Relaxed structures: amorphous Si53N20H18C9 at 2.416 g/cm³

A learned potential made each cell by melting and quenching, and DFT then relaxed it at 0 K.

A cell of the glass, at a fixed density (C10H21N23Si61), relaxed in r2SCAN+rVV10:
115
Lattice="11.437 0 0 0 11.437 0 0 0 11.437" pbc="T T T"
C 6.728 9.698 0.004
H 8.021 0.811 0.051
Si 2.717 7.375 0.076
N 9.229 3.132 0.25
H 9.11 5.47 0.318
Si 7.849 2.192 0.53
Si 1.509 5.417 0.468
Si 1.39 9.163 0.589
Si 4.921 2.714 0.671
Si 4.901 0.301 0.791
H 0.203 3.591 1.021
Si 2.87 10.756 1.33
Si 5.717 7.522 1.444
N 7.076 6.394 1.463
C 3.939 7.011 1.539
Si 10.335 3.14 1.595
H 3.991 5.899 1.554
Si 1.818 1.283 1.681
Si 9.978 10.355 1.678
Si 6.904 10.023 1.866
H 7.496 2.224 1.962
Si 11.033 1.004 2.248
N 5.82 11.307 2.23
Si 4.98 4.034 2.503
Si 0.108 8.612 2.461
N 8.445 10.503 2.528
Si 0.662 6.128 2.583
H 3.256 10.108 2.634
N 6.215 8.631 2.658
Si 7.751 5.715 2.892
Si 3.534 2.238 2.989
Si 2.953 7.224 3.146
Si 9.833 4.817 3.155
H 2.515 2.957 3.839
Si 5.445 11.416 3.9
N 4.302 1.204 4.185
H 9.84 7.422 4.18
Si 1.692 8.912 4.218
Si 8.327 10.693 4.299
Si 6.298 3.672 4.398
Si 2.086 5.504 4.404
H 8.367 8.326 4.372
Si 6.044 8.683 4.378
Si 10.782 0.983 4.516
H 9.376 2.045 4.545
Si 8.631 3.44 4.671
N 4.889 9.934 4.698
N 6.984 0.31 4.754
C 7.776 9.058 4.941
Si 6.762 5.919 4.987
N 9.895 11.032 5.029
N 5.66 7.26 5.288
Si 4.803 2.224 5.554
Si 2.659 3.471 5.556
Si 10.151 7.135 5.613
Si 1.251 1.569 5.709
Si 1.018 7.156 5.673
Si 1.956 10.752 5.759
Si 6.485 0.607 6.445
N 8.796 3.819 6.367
C 8.142 9.064 6.376
Si 4.252 10.035 6.353
Si 8.601 5.581 6.453
Si 10.318 10.299 6.59
C 9.543 8.597 6.663
Si 5.078 7.338 6.947
N 0.618 10.35 6.912
N 3.779 8.487 7.043
H 4.692 5.937 7.122
N 5.769 10.588 7.193
H 10.888 5.331 7.305
N 7.809 1.178 7.425
N 1.364 7.107 7.4
H 5.67 4.2 7.525
Si 8.767 2.661 7.653
H 9.684 8.315 7.727
Si 2.141 3.963 7.781
Si 7.002 9.414 7.762
H 8.33 5.964 7.859
Si 1.214 1.846 8.003
Si 0.683 5.658 8.083
Si 8.984 11.424 8.142
N 6.225 7.881 8.201
Si 2.475 8.141 8.246
H 5.317 2.722 8.426
C 5.463 3.806 8.531
Si 1.221 10.121 8.571
H 3.927 0.494 8.927
Si 10.54 1.658 8.866
N 8.112 10.1 8.98
N 8.35 3.561 9.104
Si 3.884 4.621 9.155
Si 2.493 0.481 9.36
C 4.213 6.393 9.534
Si 6.853 4.133 9.667
C 3.175 7.353 9.741
Si 5.895 7.111 9.758
Si 9.81 3.438 10.081
H 5.211 10.5 10.093
Si 11.278 5.36 10.238
N 6.937 5.748 10.198
H 6.54 0.144 10.297
H 6.302 2.071 10.311
Si 10.39 7.476 10.369
Si 11.233 9.642 10.438
Si 8.358 9.504 10.593
N 8.741 7.767 10.775
Si 1.454 1.885 10.907
C 5.9 10.888 10.851
N 6.469 2.847 10.969
H 4.854 8.72 11.048
Si 2.983 3.652 11.139
C 5.889 8.368 11.226
N 9.773 10.235 11.332
Si 7.98 6.332 11.428

A cell of the glass, at a fixed density (C10H20N22Si59), relaxed in r2SCAN+rVV10:
111
Lattice="11.3109 0 0 0 11.3109 0 0 0 11.3109" pbc="T T T"
H 5.222 2.201 0.231
C 4.713 3.177 0.213
Si 10.048 5.302 0.168
N 5.18 5.857 0.168
Si 6.03 7.247 0.196
H 4.876 8.599 0.246
Si 1.424 8.674 0.221
Si 4.813 10.19 0.392
Si 2.874 2.922 0.5
H 6.267 10.449 0.65
Si 10.475 9.442 0.712
N 7.364 3.936 0.809
N 10.057 3.622 1
Si 5.718 4.557 1.106
Si 10.965 0.505 1.249
Si 1.986 0.85 1.171
Si 8.704 7.807 1.397
H 8.068 0.996 1.522
N 9.463 6.242 1.472
N 6.995 7.513 1.619
H 10.826 3.685 1.691
Si 1.919 4.578 1.758
Si 8.543 3.358 1.954
H 5.966 2.318 2.209
C 8.023 1.641 2.41
C 9.891 8.815 2.425
Si 2.174 8.217 2.452
Si 3.741 9.993 2.517
N 5.819 5.116 2.801
H 6.151 0.715 2.883
C 6.571 1.731 2.902
H 9.38 9.65 2.93
Si 6.574 6.675 3.147
H 8.664 1.164 3.16
Si 9.566 5.872 3.182
N 9.147 4.171 3.339
Si 2.818 6.031 3.31
Si 0.157 1.187 3.464
Si 11.3 8.196 3.525
Si 1.202 3.375 3.643
Si 2.401 0.245 3.713
N 11.028 6.481 3.922
Si 5.569 9.445 3.909
N 7.083 10.134 3.859
Si 4.688 4.813 4.111
C 8.155 6.565 4.13
N 5.541 7.714 4.104
N 4.576 3.094 4.422
H 8.293 7.625 4.38
Si 6.139 2.302 4.624
Si 3.07 2.285 4.718
Si 1.003 5.501 4.684
N 0.067 9.255 4.906
Si 8.728 3.911 4.992
H 4.81 9.804 5.18
N 7.094 3.51 5.355
Si 1.609 9.986 5.411
Si 7.328 10.793 5.38
Si 10.252 1.093 5.478
C 8.343 5.739 5.469
N 6.223 0.895 5.642
N 5.268 5.549 5.608
Si 5.115 7.274 5.738
N 9.098 11.088 5.689
N 9.702 2.732 5.808
H 8.996 8.509 5.778
Si 10.008 9.576 5.965
H 8.987 6.328 6.121
Si 6.79 4.991 6.231
Si 3.153 8.513 6.488
Si 4.745 0.8 6.556
Si 0.826 0.441 6.847
Si 2.364 2.13 6.949
Si 1.654 5.582 7.076
N 6.257 7.699 7.053
Si 6.585 9.449 7.244
Si 9.835 3.047 7.544
Si 4.384 10.105 7.647
Si 0.795 3.587 7.915
H 9.855 6.158 7.907
Si 1.446 7.732 7.88
H 8.789 9.862 7.958
C 7.024 5.118 8.136
Si 11 9.222 8.088
H 6.919 0.576 8.4
Si 8.923 5.122 8.408
Si 4.103 1.865 8.543
H 6.751 2.967 8.476
Si 6.066 6.728 8.537
C 7.875 9.909 8.57
H 8.721 7.461 8.835
Si 3.827 5.81 8.907
Si 0.052 0.001 9.044
C 7.704 0.07 8.987
Si 9.213 1.235 8.967
H 10.254 8.349 9.024
C 6.648 3.885 9.079
Si 4.81 3.78 9.687
Si 8.157 8.489 9.727
Si 3.897 11.082 9.669
H 7.374 0.153 10.033
Si 2.102 7.038 9.987
N 6.628 7.662 9.973
Si 1.141 3.182 10.154
N 8.996 5.038 10.152
N 8.936 2.266 10.369
Si 7.908 3.705 10.482
Si 1.838 10.8 10.59
Si 0.959 5.332 11.039
Si 10.478 2.291 11.173
N 8.998 8.724 11.244

A cell of the glass, at a fixed density (C11H21N23Si61), relaxed in r2SCAN+rVV10:
116
Lattice="11.458 0 0 0 11.458 0 0 0 11.458" pbc="T T T"
Si 0.3 4.72 0.026
H 2.352 9.017 0.103
Si 3.76 9.987 0.249
N 10.093 0.461 0.548
Si 9.707 5.698 0.462
H 10.333 8.68 0.547
Si 7.313 8.569 0.611
C 0.155 3.069 0.902
Si 8.207 4.066 1.05
H 0.387 9.914 0.985
N 8.076 10.127 0.965
N 2.252 1.039 1.245
Si 0.953 6.503 1.377
Si 6.369 5.339 1.54
H 10.758 3.258 1.576
H 5.397 10.514 1.718
Si 3.184 6.16 1.763
C 0.128 9.996 2.046
H 7.014 0.71 2.127
Si 1.269 2.182 2.071
Si 5.244 3.309 2.134
Si 2.753 11.069 2.107
Si 10.555 0.07 2.191
H 10.994 9.11 2.319
Si 7.77 10.928 2.496
Si 10.411 6.532 2.621
Si 6.876 7.356 2.575
H 1.845 8.999 2.837
N 0.041 1.28 2.899
C 1.408 10.008 2.88
Si 4.607 7.504 2.994
Si 3.475 4.275 3.181
Si 5.124 10.453 3.19
N 3.893 0.25 3.318
N 9.212 11.332 3.298
Si 8.394 3.801 3.508
C 2.186 2.936 3.586
N 4.181 9.08 3.611
Si 6.663 2.231 3.654
N 6.777 10.156 3.723
Si 10.762 4.545 3.903
Si 3.029 1.275 4.434
C 0.898 3.327 4.425
Si 0.261 1.628 4.555
Si 7.16 8.615 4.607
Si 4.783 5.853 4.661
Si 1.085 10.307 4.703
N 1.563 0.524 5.031
Si 9.571 11.373 5.014
Si 7.01 5.124 5.138
N 10.859 10.162 5.133
Si 3.756 9.183 5.299
N 10.277 1.469 5.407
N 2.04 9.062 5.5
Si 5.547 2.375 5.607
N 8.616 8.374 5.603
H 4.193 10.55 5.661
N 4.057 1.507 5.813
Si 1.058 4.366 5.93
Si 10.459 5.882 5.908
N 11.276 7.444 5.887
H 6.34 10.923 6.014
Si 2.901 5.72 6.104
Si 10.246 8.84 6.062
Si 5.403 7.82 6.169
Si 8.3 6.755 6.339
Si 1.49 7.653 6.346
C 8.424 11.292 6.548
H 8.237 0.917 6.569
C 7.033 10.745 6.839
Si 10.099 2.172 6.996
H 1.769 2.449 6.955
Si 6.448 3.865 7.104
H 7.041 9.683 7.079
H 8.654 2.447 7.16
Si 3.483 0.876 7.361
Si 10.851 4.329 7.66
Si 4.239 4.532 7.69
N 10.369 9.444 7.745
H 3.278 9.698 7.727
H 6.621 11.247 7.723
C 2.729 10.644 7.803
C 2.083 1.951 7.877
N 1.376 7.897 8.037
Si 9.56 10.97 8.048
N 10.634 0.914 8.064
H 4.697 1.053 8.219
C 1.48 10.656 8.322
Si 0.8 0.868 8.623
Si 5.793 7.9 8.574
Si 0.396 9.18 8.624
Si 7.84 6.708 8.708
Si 8.002 4.347 8.849
Si 2.75 3.282 8.973
Si 4.306 6.273 9.149
Si 2.066 6.84 9.219
Si 1.002 4.752 9.306
H 8.154 0.402 9.61
N 8.728 11.01 9.59
H 4.028 11.3 9.772
H 10.039 2.384 10.235
N 0.914 1.179 10.321
N 0.025 8.86 10.288
H 7.294 1.69 10.367
N 3.366 2.596 10.482
Si 7.032 3.137 10.657
Si 8.905 7.515 10.668
N 3.533 11.303 10.655
Si 5.305 8.417 10.914
Si 2.51 1.188 11.024
C 10.166 8.953 10.953
Si 1.275 7.948 11.074
Si 10.969 1.743 11.186
Si 9.256 10.595 11.194
Si 4.735 3.363 11.289
Si 4.652 5.752 11.412

A cell of the glass, at a fixed density (C10H21N23Si61), relaxed in r2SCAN+rVV10:
115
Lattice="11.437 0 0 0 11.437 0 0 0 11.437" pbc="T T T"
Si 4.706 0.801 0.402
N 6.478 9.363 0.356
Si 6.704 2.258 0.753
Si 9.339 6.993 0.786
Si 0.423 3.89 0.921
Si 1.344 1.493 0.963
Si 10.725 8.807 1.165
N 6.207 0.617 1.251
H 4.018 6.612 1.321
Si 9.297 10.686 1.307
H 4.213 8.359 1.428
C 3.261 1.022 1.601
Si 6.646 4.547 1.557
Si 7.005 10.562 1.582
H 5.611 7.324 1.702
Si 9.772 3.363 1.77
H 2.662 10.325 1.803
C 4.533 7.407 1.866
Si 3.706 4.009 2.024
Si 8.722 5.398 2.32
C 2.86 11.18 2.468
C 3.661 2.2 2.551
N 5.24 4.724 2.612
Si 1.426 4.744 2.911
Si 1.12 0.394 3.094
Si 9.646 0.533 3.225
Si 11.225 8.188 3.331
N 6.741 10.544 3.352
Si 2.003 2.486 3.575
H 7.145 7.217 3.574
Si 4.041 7.578 3.641
H 8.28 8.528 3.565
Si 1.76 7.03 3.68
N 6.652 2.059 3.914
Si 4.918 2.052 3.965
Si 9.791 2.762 4.02
Si 7.497 0.512 4.051
N 4.62 9.152 4.087
Si 3.716 10.652 4.071
Si 9.822 6.354 4.218
C 7.597 7.976 4.236
Si 11.057 10.39 4.224
Si 5.313 4.918 4.345
Si 6.301 9.349 4.52
N 4.45 0.63 4.809
Si 11.203 4.46 4.819
N 4.722 6.475 4.85
Si 7.605 3.168 4.894
N 4.516 3.484 4.911
N 6.896 4.782 5.031
C 8.49 7.231 5.289
Si 2.913 3.221 5.483
N 2.687 10.535 5.513
H 2.334 4.494 5.893
Si 1.478 7.153 5.959
Si 7.529 5.95 6.176
N 6.445 9.959 6.158
Si 3.521 0.465 6.259
H 7.589 2.658 6.272
Si 10.021 10.291 6.285
Si 7.769 11.136 6.252
Si 2.557 9.106 6.464
H 2.518 6.326 6.623
Si 4.766 6.89 6.576
N 2.813 1.987 6.692
Si 9.388 8.113 6.709
N 4.132 8.494 6.927
H 3.552 4.746 7.139
H 8.395 5.17 7.105
N 6.428 6.946 7.134
H 9.082 2.29 7.24
Si 0.06 4.418 7.234
H 5.596 2.456 7.396
Si 11.146 6.721 7.364
Si 5.248 9.775 7.406
H 7.559 0.49 7.482
H 5.262 4.771 7.469
C 4.345 5.364 7.546
H 1.653 9.723 7.627
N 4.322 11.235 7.662
Si 0.01 10.468 8.107
Si 2.128 2.448 8.241
Si 9.979 2.936 8.223
N 1.567 4.12 8.249
N 8.538 8.394 8.243
H 6.888 3.287 8.267
C 6.085 2.553 8.369
H 6.55 1.59 8.604
Si 6.917 7.817 8.552
Si 0.203 1.29 8.715
N 5.944 9.248 8.887
C 4.042 5.698 8.999
Si 3.656 0.276 9.202
H 4.221 6.757 9.241
H 2.305 11.125 9.248
N 3.413 2.011 9.331
Si 2.174 5.369 9.373
Si 0.455 6.969 9.545
Si 4.861 2.951 9.697
Si 9.139 9.257 9.684
Si 8.781 4.163 9.932
C 4.756 4.818 10.051
N 6.805 7.024 10.108
Si 0.021 9.217 10.302
Si 5.281 9.525 10.496
N 4.566 11.106 10.532
Si 9.478 0.161 10.641
Si 6.554 5.355 10.61
Si 0.37 0.192 10.728
H 4.199 8.532 10.695
Si 10.555 5.488 10.83
N 5.267 2.306 11.209
Si 7.659 8.166 11.177
Si 8.785 2.288 11.333
Si 3.296 4.56 11.284

A cell of the glass, at a fixed density (C10H19N23Si59), relaxed in r2SCAN+rVV10:
111
Lattice="11.3342 0 0 0 11.3342 0 0 0 11.3342" pbc="T T T"
H 9.431 7.601 0.055
Si 9.225 0.067 0.22
Si 1.631 0.964 0.243
N 10.012 4.163 0.181
N 3.375 0.94 0.429
H 3.263 8.641 0.509
C 9.235 8.541 0.586
C 1.273 2.789 0.673
Si 8.432 4.459 0.722
H 0.016 6.654 0.709
C 0.208 9.748 0.675
Si 10.76 2.755 0.814
C 2.671 7.814 0.923
Si 7.347 8.506 1.008
N 5.991 0.177 1.204
N 5.634 5.087 1.233
Si 5.919 3.317 1.336
H 1.757 8.268 1.297
N 7.619 3.083 1.357
H 0.149 8.967 1.443
C 0.776 11.03 1.38
H 9.639 8.353 1.596
Si 4.446 0.727 1.749
N 8.569 0.352 1.833
H 11.284 0.223 1.883
N 8.331 5.723 1.871
Si 6.681 6.335 1.882
H 4.253 6.636 1.852
C 3.35 7.178 2.105
Si 1.949 3.268 2.338
H 3.048 4.255 2.268
Si 8.447 1.996 2.408
N 5.016 2.305 2.441
N 10.082 2.542 2.396
H 4.243 9.85 2.529
Si 7.089 11.004 2.484
H 2.691 6.442 2.576
N 7.259 9.312 2.563
H 3.599 7.93 2.859
C 3.714 10.756 2.851
H 2.5 2.052 3
Si 1.817 10.638 2.951
Si 9.309 5.72 3.321
N 0.78 3.96 3.417
Si 10.421 3.718 3.605
C 7.544 2.188 4.071
Si 5.478 2.27 4.109
Si 7.836 8.597 4.068
Si 6.428 6.73 4.188
Si 10.054 7.745 4.211
Si 0.845 8.837 4.365
Si 4.014 11.29 4.642
Si 7.043 0.551 4.849
Si 1.665 0.639 4.876
Si 1.375 4.648 4.901
Si 2.112 6.897 5.031
Si 8.646 3.182 5.271
Si 4.4 7.11 5.277
Si 7.9 5.42 5.448
Si 2.194 2.659 5.932
Si 8.034 10.038 5.902
Si 4.46 3.246 6.006
Si 4.326 9.31 6.059
Si 0.667 10.344 6.244
Si 9.677 6.733 6.324
Si 11.269 5.04 6.659
Si 6.051 1.764 6.897
Si 4.26 5.441 6.947
Si 1.848 6.371 7.31
Si 6.251 9.615 7.341
Si 9.88 10.219 7.407
N 1.419 2.29 7.466
Si 6.524 5.567 7.59
Si 2.566 9.841 7.564
Si 8.162 2.486 7.658
N 3.269 0.062 8.095
Si 5.045 0.129 8.214
Si 0.122 3.227 8.192
Si 6.915 7.657 8.456
Si 9.237 7.234 8.614
Si 2.219 1.327 8.658
Si 8.793 0.496 8.774
Si 8.08 4.495 8.943
Si 1.598 8.119 8.951
N 9.483 5.592 9.273
Si 10.567 8.968 9.382
N 0.711 4.218 9.536
H 4.32 8.934 9.532
Si 10.785 1.345 9.563
N 3.052 2.527 9.579
N 5.26 0.467 9.881
N 1.091 0.727 9.852
H 5.432 5.566 9.924
Si 5.477 8.23 10.16
N 7.982 0.099 10.328
H 6.149 3.12 10.305
Si 10.802 5.129 10.336
Si 4.265 1.745 10.516
Si 2.06 3.708 10.487
H 7.636 4.859 10.822
N 3.005 5.149 10.871
Si 2.088 6.694 10.875
Si 6.395 11.039 10.914
C 5.285 3.121 10.992
Si 4.741 4.898 11.031
H 4.857 7.228 11.062
N 10.219 1.436 11.212
N 0.408 6.292 11.178
N 6.341 9.313 11.166
H 0.973 9.424 11.3
C 10.132 9.717 11.291

A cell of the glass, at a fixed density (C10H21N23Si61), relaxed in r2SCAN+rVV10:
115
Lattice="11.437 0 0 0 11.437 0 0 0 11.437" pbc="T T T"
Si 6.843 7.502 0.07
C 2.947 2.084 0.325
Si 2.454 3.926 0.283
C 0.646 3.961 0.599
Si 8.797 6.353 0.631
H 4.535 11.125 0.587
C 1.882 1.093 0.672
N 8.614 4.591 0.794
Si 0.296 5.814 0.942
Si 4.856 6.609 0.935
Si 4.517 2.129 1.403
H 5.155 3.474 1.403
H 3.111 4.644 1.418
Si 1.211 7.915 1.539
H 7.559 0.92 1.611
Si 3.412 8.571 1.615
H 8.78 9.612 1.833
H 10.947 10.251 1.767
C 1.482 0.758 1.92
H 6.009 9.342 1.871
Si 0.257 3.709 2.433
Si 8.752 3.969 2.459
N 10.154 2.991 2.66
N 0.086 5.408 2.658
Si 0.051 11.293 2.656
Si 8.169 6.81 2.82
Si 5.965 5.955 2.86
Si 7.757 1.291 3.047
N 3.954 1.899 3.047
N 7.433 3.034 3.202
Si 8.565 9.144 3.237
Si 2.268 1.592 3.314
N 0.787 7.926 3.286
C 3.683 9.35 3.252
Si 5.486 9.503 3.273
Si 10.002 1.457 3.431
N 8.888 5.335 3.492
N 1.345 3.042 3.618
H 9.865 9.194 3.941
Si 0.469 6.378 4.023
Si 6.274 3.995 4.14
Si 7.082 10.814 4.185
N 0.416 10.652 4.252
H 2.156 0.834 4.538
Si 5.768 7.526 4.492
Si 1.172 9.118 4.488
Si 4.578 2.473 4.577
C 3.021 9.168 4.624
C 1.819 5.484 4.953
N 10.479 1.488 5.129
Si 9.261 5.562 5.14
Si 1.707 3.652 5.217
H 5.269 1.36 5.31
N 10.664 6.554 5.253
C 2.95 6.002 5.47
Si 3.732 7.649 5.544
H 3.182 0.305 5.732
N 3.27 2.955 5.667
Si 11.101 11.395 5.672
Si 7.496 6.882 5.873
H 3.62 5.317 6.013
H 9.924 10.572 6.01
N 9.478 4.168 6.149
N 0.58 8.71 6.095
Si 3.333 10.334 6.112
Si 10.365 2.694 6.344
Si 7.193 10.534 6.475
N 0.612 3.225 6.579
Si 10.718 7.679 6.572
Si 6.587 4.79 6.703
Si 8.549 8.674 6.899
N 0.603 11.426 7.159
Si 1.297 9.767 7.299
Si 3.598 2.77 7.389
Si 7.608 1.066 7.647
Si 5.125 10.106 7.565
Si 8.579 4.007 7.687
C 9.196 2.153 7.807
Si 4.337 7.883 7.812
Si 5.866 2.573 7.941
N 3.06 1.271 8.131
Si 1.051 3.649 8.194
N 2.734 4.053 8.205
N 11.003 7.098 8.216
Si 5.97 6.32 8.409
Si 1.418 0.819 8.493
Si 4.6 0.656 8.789
Si 7.553 7.932 8.87
Si 0.653 8.27 9.069
N 0.764 2.241 9.219
N 8.978 4.911 9.192
N 0.177 4.612 9.303
Si 10.449 5.876 9.366
Si 2.714 7.241 9.394
H 10.557 0.268 9.492
Si 9.545 1.353 9.503
H 1.52 11.153 9.481
Si 3.091 4.95 9.685
H 8.74 7.544 9.677
Si 7.529 0.205 9.988
Si 6.374 3.292 10.141
H 3.317 10.154 10.213
Si 11.42 3.257 10.436
Si 5.262 5.304 10.405
Si 6.561 9.503 10.391
N 9.83 2.625 10.647
Si 8.578 3.852 10.63
H 3.248 1.896 10.725
H 3.227 7.75 10.703
Si 5.662 1.24 10.918
H 1.402 0.627 11.245
C 10.424 6.578 11.161
Si 11.079 8.383 11.216
H 9.971 9.381 11.303
Si 4.327 9.854 11.272
